Relaxed structures: amorphous La39Sc39Hf22 oxide

A learned potential made each cell by melting and quenching, and DFT then relaxed it at 0 K.

A cell of the glass, with its volume free (Hf8La15O61Sc15), relaxed in r2SCAN+rVV10:
99
Lattice="11.2098 0 0 0 11.2098 0 0 0 11.2098" pbc="T T T"
O 2.7 1.191 0.076
O 9.555 1.44 0.518
O 0.502 8.467 0.516
O 7.712 9.163 0.517
La 6.982 2.156 0.621
O 5.151 10.648 0.68
O 9.352 6.897 0.88
O 3.394 8.117 0.955
La 1.034 11.053 0.965
Hf 10.359 3.169 1.225
O 6.664 6.08 1.188
O 8.485 3.991 1.387
La 4.181 4.909 1.498
Sc 7.82 7.577 1.971
Hf 6.755 10.288 1.994
O 5.835 3.464 2.12
O 5.813 8.422 2.253
O 7.609 0.802 2.365
La 0.101 7.152 2.37
O 0.314 2.096 2.472
O 3.072 2.928 2.461
Hf 3.98 9.242 2.53
O 10.873 4.649 2.696
O 2.144 5.669 2.719
O 2.783 10.883 2.717
Sc 7.19 4.779 2.815
O 0.134 10.038 2.928
O 8.215 9.392 3.149
La 9.592 0.252 3.403
Hf 1.494 3.778 3.398
Sc 3.734 1.353 3.491
O 5.317 10.737 3.46
O 8.366 6.42 3.594
O 5.135 5.756 3.733
O 3.077 8.369 4.075
Sc 3.317 6.324 4.342
O 7.894 3.82 4.424
Sc 9.877 5.073 4.608
O 10.913 6.812 4.698
O 2.986 4.335 4.798
La 1.589 10.273 4.847
O 2.19 1.496 4.951
O 4.965 1.887 5.032
O 0.517 3.959 5.188
La 8.178 8.251 5.196
O 10.093 1.626 5.273
Sc 5.947 0.035 5.412
O 10.012 9.8 5.448
La 5.379 4.154 5.465
O 7.885 0.616 5.695
O 3.921 10.734 5.896
Sc 0.611 2.08 6.066
Sc 8.393 2.801 6.074
O 3.115 6.402 6.39
O 6.474 9.5 6.43
O 9.455 4.494 6.49
Sc 2.034 4.54 6.628
Hf 9.589 0.06 6.706
Sc 3.847 1.341 6.823
O 6.04 6.488 6.941
La 0.296 7.46 6.928
O 0.422 0.229 6.989
La 4.23 8.607 7.029
O 1.929 9.226 6.98
O 9.114 7.437 7.095
O 6.819 3.48 7.154
O 3.7 3.483 7.385
O 5.742 0.829 7.479
O 1.033 2.984 7.754
O 9.279 1.904 7.94
O 0.919 5.591 7.983
Hf 7.583 6.714 8.184
Sc 6.878 10.358 8.357
O 9.05 10.401 8.422
O 2.882 0.684 8.52
La 10.282 4.191 8.614
La 4.419 5.449 8.641
Hf 1.327 10.461 8.591
Sc 6.602 2.274 8.716
O 7.306 8.425 9.071
O 0.538 8.575 9.074
O 5.081 9.916 9.153
O 3.701 7.525 9.269
O 9.105 6.108 9.493
Sc 9.365 0.886 9.722
O 7.353 0.644 9.788
La 2.265 2.876 9.832
O 6.389 5.977 9.754
O 0.003 0.028 9.919
O 5.025 2.08 10.029
O 7.852 3.472 10
Hf 4.157 0.219 10.251
La 9.68 8.458 10.304
O 2.517 10.001 10.266
Sc 2.111 8.093 10.5
O 3.383 4.752 10.566
O 0.117 3.613 10.793
La 5.565 8.186 10.794
Sc 7.967 5.302 10.987

A cell of the glass, with its volume free (Hf9La15O63Sc15), relaxed in r2SCAN+rVV10:
102
Lattice="11.2619 0 0 0 11.2619 0 0 0 11.2619" pbc="T T T"
O 1.879 9.384 0.036
La 4.299 4.246 0.172
La 1.924 7.018 0.236
O 6.564 10.03 0.182
O 4.412 7.791 0.278
Hf 6.485 7.839 0.365
La 10.565 2.459 0.573
O 0.862 0.505 0.662
O 8.407 3.337 0.733
O 6.167 5.72 0.715
O 3.634 0.093 1.009
La 7.198 1.142 0.961
Sc 9.812 7.756 1.092
O 2.666 2.654 1.463
O 5.67 2.847 1.632
O 2.802 5.333 1.665
Hf 2.001 10.4 1.817
O 9.28 0.946 1.88
O 0.319 7.202 2.084
O 9.145 9.073 2.342
Hf 4.229 1.631 2.437
La 7.44 4.437 2.544
O 6.271 8.182 2.464
O 11.154 3.915 2.589
O 9.003 6.26 2.603
La 4.386 6.723 2.685
O 2.968 8.812 2.734
O 5.868 0.508 2.944
Sc 2.046 3.885 3.068
Sc 9.753 10.803 3.148
O 0.521 10.339 3.188
Hf 10.808 5.882 3.41
O 2.937 0.253 3.471
O 5.657 5.14 3.702
O 3.789 2.925 3.885
La 4.856 9.927 3.914
O 8.461 3.002 4.066
O 1.536 5.676 4.137
La 8.063 8.006 4.114
Sc 10.479 2.844 4.278
La 1.351 8.316 4.47
O 1.258 2.628 4.57
Sc 1.272 0.562 4.731
O 10.436 0.874 4.703
O 8.382 10.31 4.671
O 10.404 7.399 4.76
O 4.518 7.224 4.926
O 10.516 4.684 5.205
La 7.374 1.566 5.418
Sc 5.518 5.289 5.614
O 5.112 0.697 5.698
O 7.533 6.136 5.819
O 3.344 9.581 5.765
O 0.77 10.132 5.837
Hf 3.947 2.487 5.859
O 5.798 3.255 6.094
O 3.502 4.564 6.115
Sc 1.245 5.254 6.149
O 2.416 0.908 6.508
La 9.871 10.433 6.548
O 2.008 7.102 6.598
O 5.861 8.932 6.593
Hf 9.118 5.153 6.684
Hf 3.883 7.776 6.718
O 8.654 3.31 7.092
Sc 4.848 10.542 7.081
O 8.25 0.58 7.445
O 5.069 6.321 7.521
Sc 1.873 10.192 7.51
O 11.022 1.375 7.648
O 1.501 3.904 7.628
O 10.902 5.707 7.627
Sc 6.901 7.51 7.767
O 8.526 8.826 7.792
O 3.744 2.573 7.958
Hf 1.606 1.96 8.122
Sc 3.808 4.694 8.203
O 3.533 9.226 8.24
O 8.306 6.065 8.355
O 0.208 9.576 8.441
Hf 9.274 1.993 8.597
O 5.558 11.257 8.78
Sc 5.497 2.106 9.03
La 10.167 7.568 9.017
O 2.069 0.255 9.268
O 5.475 4.178 9.34
Sc 0.571 4.655 9.321
La 7.726 10.357 9.427
O 6.343 8.249 9.536
O 7.441 2.037 9.688
O 9.997 3.599 9.653
O 2.665 5.327 9.745
O 9.8 0.582 10.054
O 1.296 2.771 10.052
La 7.733 4.721 10.215
Sc 0.202 10.522 10.305
La 4.246 9.867 10.415
O 0.005 6.151 10.542
O 4.417 1.943 10.612
O 10.299 9.049 10.872
Sc 2.497 1.461 11.043
O 8.338 7.103 11.105

A cell of the glass, with its volume free (Hf8La15O61Sc15), relaxed in r2SCAN+rVV10:
99
Lattice="11.2173 0 0 0 11.2173 0 0 0 11.2173" pbc="T T T"
O 10.877 1.008 0.074
O 7.191 7.931 0.238
O 2.791 4.17 0.316
O 5.124 5.951 0.561
O 6.432 3.058 0.739
O 10.16 8.929 0.698
Sc 0.354 10.386 0.732
La 1.132 2.811 0.917
La 6.052 9.971 0.865
Hf 9.026 1.091 0.972
La 10.58 6.638 0.97
O 1.73 6.996 1.017
O 2.295 0.869 1.139
Sc 2.925 8.707 1.237
O 9.257 2.987 1.504
O 8.313 5.465 1.567
Sc 6.621 6.579 1.837
O 7.365 0.575 2.203
O 4.283 10.001 2.219
La 3.401 5.425 2.299
O 10.18 0.083 2.352
Sc 6.254 2.176 2.523
O 1.533 9.82 2.456
La 8.743 9.399 2.622
O 10.967 4.996 2.701
Hf 2.964 0.132 2.876
O 6.544 8.372 2.894
O 3.444 7.715 2.953
Hf 9.037 4.245 3.113
O 2.049 3.484 3.218
O 4.376 1.684 3.268
O 5.538 5.714 3.258
O 10.172 7.722 3.255
O 7.315 3.266 3.798
La 1.204 7.861 3.99
Sc 4.822 8.662 4.009
O 1.862 0.974 4.346
O 2.265 5.829 4.416
O 10.243 3.157 4.506
Hf 0.676 4.53 4.51
O 8.317 5.501 4.537
La 10.915 0.257 4.698
O 3.813 10.354 4.725
Hf 3.155 2.563 4.769
Sc 6.357 4.933 4.845
O 9.088 9.99 4.779
O 4.563 3.954 5.309
O 11.155 6.109 5.54
La 9.249 7.39 5.51
O 0.705 9.37 5.711
O 3.885 8.022 5.812
O 6.417 9.51 5.855
O 1.779 3.542 5.977
Sc 5.211 11.185 6.021
O 6.792 1.162 6.299
O 3.905 1.494 6.349
O 6.079 6.508 6.277
La 8.918 3.06 6.413
Sc 2.688 9.703 6.47
Sc 8.171 10.648 6.504
La 3.335 5.837 6.594
O 9.701 0.86 6.655
O 6.863 4.076 6.809
Sc 5.301 2.79 7.061
Sc 5.456 8.346 7.195
O 9.476 8.973 7.293
O 8.982 5.744 7.537
O 4.373 10.134 7.618
O 2.055 8.2 7.776
O 1.466 10.824 7.8
O 10.811 3.413 7.926
Hf 7.079 5.772 7.928
Hf 0.208 9.117 7.902
Sc 1.829 3.395 8.055
O 3.843 3.853 8.067
O 1.522 5.302 8.496
O 7.611 10.707 8.46
O 6.891 7.735 8.59
Sc 10.669 5.403 8.659
O 4.454 6.67 8.674
La 10.779 1.185 8.933
O 5.937 2.357 8.88
O 11.021 7.435 9.196
O 10.683 10.185 9.436
O 1.765 2.005 9.508
La 3.095 11.157 9.618
Hf 6.989 0.893 9.66
La 8.77 8.904 9.728
O 6.886 5.108 9.815
La 2.291 7.127 9.788
O 8.555 2.123 10.231
Sc 5.669 7.174 10.272
La 4.78 3.862 10.372
O 5.288 0.281 10.533
O 10.011 4.946 10.505
O 1.873 9.58 10.85
O 4.356 8.558 10.947
Sc 8.231 4.052 11.118
O 8.06 10.863 11.073

A cell of the glass, with its volume free (Hf9La15O63Sc15), relaxed in r2SCAN+rVV10:
102
Lattice="11.3414 0 0 0 11.3414 0 0 0 11.3414" pbc="T T T"
O 1.308 2.014 0.007
Hf 8.08 0.797 0.137
O 9.832 2.088 0.103
O 9.559 10.694 0.142
O 1.899 4.806 0.174
O 6.525 10.854 0.203
Sc 11.282 0.525 0.267
O 10.945 6.322 0.317
O 6.764 2.328 0.452
O 1.882 10.749 0.762
O 3.69 1.495 0.896
O 4.5 4.025 1.137
La 3.778 6.321 1.256
Sc 2.414 3.09 1.469
O 6.86 6.423 1.549
O 0.008 3.724 1.714
La 5.901 9.229 1.845
Sc 0.773 5.641 1.875
La 9.079 7.225 1.892
O 10.825 8.974 1.853
O 1.847 7.545 1.992
O 8.327 0.964 2.187
O 11.072 0.676 2.26
Sc 2.877 0.122 2.374
Sc 9.95 2.404 2.381
Sc 9.576 10.464 2.38
O 8.046 9.242 2.642
La 5.979 1.604 2.66
O 2.435 4.763 2.754
O 4.741 11.02 2.874
O 4.716 7.454 3.081
O 2.181 1.858 3.224
O 11.019 6.549 3.308
O 9.048 3.929 3.47
Sc 0.759 8.627 3.468
La 6.398 5.703 3.779
O 1.876 10.395 3.782
Sc 0.432 0.485 4.219
O 10.536 10.127 4.257
O 8.464 6.526 4.356
O 9.9 1.569 4.487
O 6.397 3.361 4.452
O 6.994 0.796 4.649
Hf 10.141 5.333 4.617
Sc 3.602 7.437 4.722
La 2.616 3.687 4.801
Hf 8.283 2.724 5.032
O 0.379 4.149 5.118
O 4.162 5.557 5.139
O 1.717 7.989 5.166
O 4.543 8.834 5.726
La 8.83 10.854 5.715
O 3.853 1.704 6.125
O 1.01 0.43 6.155
O 6.479 6.746 6.178
La 3.176 10.647 6.21
Sc 5.925 1.32 6.327
O 8.912 4.22 6.252
O 10.434 6.502 6.282
Sc 8.429 6.976 6.517
O 7.972 1.649 6.756
O 7.967 8.966 6.772
Sc 5.97 8.643 7.103
O 2.726 4.143 7.207
La 5.188 5.178 7.223
La 0.579 8.139 7.291
O 5.457 10.994 7.346
La 11.277 4.179 7.444
O 5.65 2.865 7.644
O 10.37 10.33 7.572
Hf 3.608 2.517 8.025
Hf 0.308 0.475 8.051
O 2.636 9.1 8.052
O 10.484 1.996 8.16
O 4.887 7.117 8.393
O 2.355 0.996 8.46
O 8.419 6.782 8.519
O 0.726 6.133 8.561
La 8.225 2.925 8.688
O 6.221 9.156 9.135
O 1.182 3.581 9.322
La 8.806 9.47 9.302
O 10.832 8.325 9.428
O 7.708 0.651 9.452
O 3.994 4.236 9.458
Hf 3.954 8.465 9.543
Sc 5.782 11.108 9.536
O 9.907 4.435 9.603
Hf 2.234 5.227 9.588
O 4.511 1.6 9.757
Sc 10.065 6.474 9.815
O 6.616 4.356 9.904
O 0.718 11.05 9.911
O 3.941 10.378 10.197
La 6.747 6.648 10.387
O 2.624 7.182 10.371
Hf 2.715 0.589 10.561
Hf 5.254 3.212 10.849
Sc 11.244 3.576 10.95
O 8.665 7.698 10.958
O 4.958 7.954 11.324
La 0.835 8.657 11.329

A cell of the glass, with its volume free (Hf8La15O61Sc15), relaxed in r2SCAN+rVV10:
99
Lattice="11.1616 0 0 0 11.1616 0 0 0 11.1616" pbc="T T T"
O 6.885 9.844 0.01
Sc 6.628 5.158 0.067
O 8.414 1.732 0.213
O 3.038 1.603 0.417
La 2.154 10.352 0.745
O 7.612 6.749 0.87
O 3.143 7.75 0.944
Hf 2.096 3.262 1.06
La 5.515 8.224 1.092
Sc 10.662 4.753 1.163
O 1.572 5.413 1.642
La 8.377 10.809 1.587
O 10.851 0.439 1.683
Sc 7.339 2.741 1.712
O 9.475 8.905 1.936
O 6.158 1.111 1.999
O 8.98 4.043 2.023
O 6.473 4.57 2.137
O 10.019 6.471 2.11
Hf 1.918 7.294 2.419
O 0.302 3.371 2.603
O 0.983 9.057 2.674
O 4.718 9.901 2.748
Hf 8.024 5.962 2.759
O 3.016 3.541 2.879
O 2.286 0.437 2.996
O 8.432 1.688 3.256
O 6.227 6.941 3.274
Hf 0.41 11.114 3.49
Hf 10.285 8.074 3.592
Sc 1.42 4.654 3.742
Sc 5.744 0.264 3.778
O 3.252 7.464 3.777
O 7.377 10.224 3.798
Hf 9.816 3.107 3.884
La 4.863 4.982 3.959
O 0.638 6.531 3.955
Sc 3.233 1.891 4.135
Sc 3.361 9.625 4.171
O 8.652 7.249 4.338
O 8.667 4.733 4.441
O 9.974 10.023 4.371
O 5.085 2.651 4.551
O 10.702 1.317 4.684
Hf 8.519 0.43 4.943
O 4.021 0.194 5.053
O 1.454 10.033 5.119
O 0.082 4.072 5.155
O 2.785 5.061 5.218
La 6.528 8.153 5.339
O 6.681 0.561 5.663
O 10.841 7.872 5.725
O 2.255 2.028 5.826
O 8.819 2.498 5.823
Sc 10.336 5.892 5.762
O 4.215 8.797 5.864
O 6.091 5.591 5.96
Sc 7.712 4.256 6.21
La 2.117 7.378 6.174
Sc 10.74 9.709 6.435
Sc 2.287 0.026 6.579
Sc 1.842 3.937 6.618
O 9.18 11.063 6.768
La 5.206 1.774 6.869
Sc 10.359 1.711 7.072
O 9.029 5.333 7.135
O 0.713 5.669 7.221
O 0.487 0.226 7.456
O 6.531 8.736 7.674
O 1.893 9.292 7.726
O 6.697 3.457 7.841
O 3.56 3.639 7.773
O 0.594 2.98 7.919
O 3.644 0.449 8.068
La 5.085 5.347 8.173
O 3.408 6.93 8.212
O 10.069 8.971 8.236
La 4.32 9.196 8.352
La 8.05 10.21 8.748
O 9.456 2.062 8.91
La 10.359 4.596 8.906
O 6.525 0.948 9.022
Sc 0.448 9.861 9.152
La 2.312 2.123 9.266
Hf 7.599 2.642 9.562
O 8.177 4.58 10.01
O 1.016 0.355 10.201
La 2.291 6.503 10.299
O 5.234 6.28 10.427
O 9.703 10.435 10.472
O 2.745 4.196 10.611
O 10.998 5.93 10.647
O 4.067 9.884 10.65
O 0.895 8.588 10.652
Sc 10.428 1.198 10.902
O 6.188 3.088 11.007
La 5.305 0.658 11.067
O 0.297 3.063 11.124
La 9.72 7.885 11.122

A cell of the glass, with its volume free (Hf9La15O63Sc15), relaxed in r2SCAN+rVV10:
102
Lattice="11.3195 0 0 0 11.3195 0 0 0 11.3195" pbc="T T T"
O 5.888 3.572 0.035
Sc 6.583 1.324 0.073
La 0.912 8.483 0.102
La 9.984 0.213 0.501
La 2.871 0.279 0.544
O 7.702 5.923 0.531
O 2.719 2.846 0.625
O 10.302 7.267 0.592
Sc 5.704 5.866 0.734
Sc 6.415 9.266 1.069
O 7.236 11.145 1.094
La 8.534 3.769 1.154
O 4.908 1.471 1.273
O 0.826 5.01 1.373
O 3.766 5.272 1.434
O 0.815 0.961 1.607
Hf 0.772 2.944 1.578
O 4.717 10.144 1.635
Hf 4.449 3.334 1.833
O 1.925 9.864 1.799
O 5.589 7.497 1.855
Hf 10.815 6.397 2.296
O 1.429 7.354 2.362
O 6.213 4.629 2.452
O 7.779 8.902 2.484
O 7.553 2.242 2.788
O 10.408 2.839 2.777
O 9.826 11.142 2.819
O 9.249 5.262 2.929
Sc 2.245 5.524 2.929
La 3.578 8.552 2.9
O 2.445 3.452 3.107
La 5.748 0.374 3.193
La 7.454 6.81 3.223
O 10.119 7.858 3.474
La 0.781 11.091 3.638
O 4.944 2.674 3.742
Sc 9.018 9.595 3.889
Sc 9.039 1.452 3.986
O 3.033 0.619 4.144
O 0.536 5.778 4.116
Sc 6.698 3.627 4.165
O 3.527 6.398 4.234
O 5.025 9.639 4.627
O 7.719 11.168 4.593
Sc 0.507 7.942 4.721
O 2.112 9.283 4.73
Sc 3.132 2.567 4.761
La 10.492 4.15 4.978
O 10.821 1.437 5.129
O 6.39 5.535 5.192
O 10.698 9.675 5.152
O 8.314 3.043 5.267
O 7.726 8.455 5.401
Sc 3.409 10.607 5.594
O 1.466 3.229 5.918
Hf 4.407 5.833 5.858
O 5.213 0.482 6.004
Hf 6.52 10.157 5.984
O 4.039 3.86 6.118
O 8.961 5.642 6.35
O 0.214 7.416 6.569
Hf 7.373 6.847 6.71
O 2.295 0.495 6.88
Hf 0.495 1.621 6.891
O 5.371 7.301 6.851
O 2.986 6.104 7.365
La 10.092 9.304 7.385
O 8.002 10.75 7.35
O 10.168 2.874 7.552
Sc 2.463 4.028 7.564
Sc 8.379 4.136 7.569
O 5.561 9.812 7.811
O 11.047 0.083 7.967
La 4.751 1.241 8.149
O 2.227 8.969 8.11
O 7.011 5.528 8.249
Hf 1.248 7.123 8.234
O 8.055 8.133 8.188
O 6.929 2.819 8.292
O 1.338 2.547 8.538
La 8.711 1.21 8.662
O 1.018 5.127 8.819
Sc 1.697 10.801 8.756
O 4.001 3.552 8.89
La 4.38 7.929 8.908
Hf 7.163 9.843 9.144
O 10.981 7.88 9.209
Sc 11.074 3.643 9.321
Sc 5.824 4.248 9.374
O 9.293 4.592 9.417
O 3.409 0.024 9.588
O 6.445 0.405 9.622
O 8.961 10.373 9.904
La 8.892 6.789 10.064
O 2.359 7.196 10.127
O 4.885 5.91 10.184
O 6.322 8.595 10.446
O 0.809 10.642 10.566
La 2.718 4.891 10.674
O 8.5 1.849 10.985
O 11.035 2.913 11.195
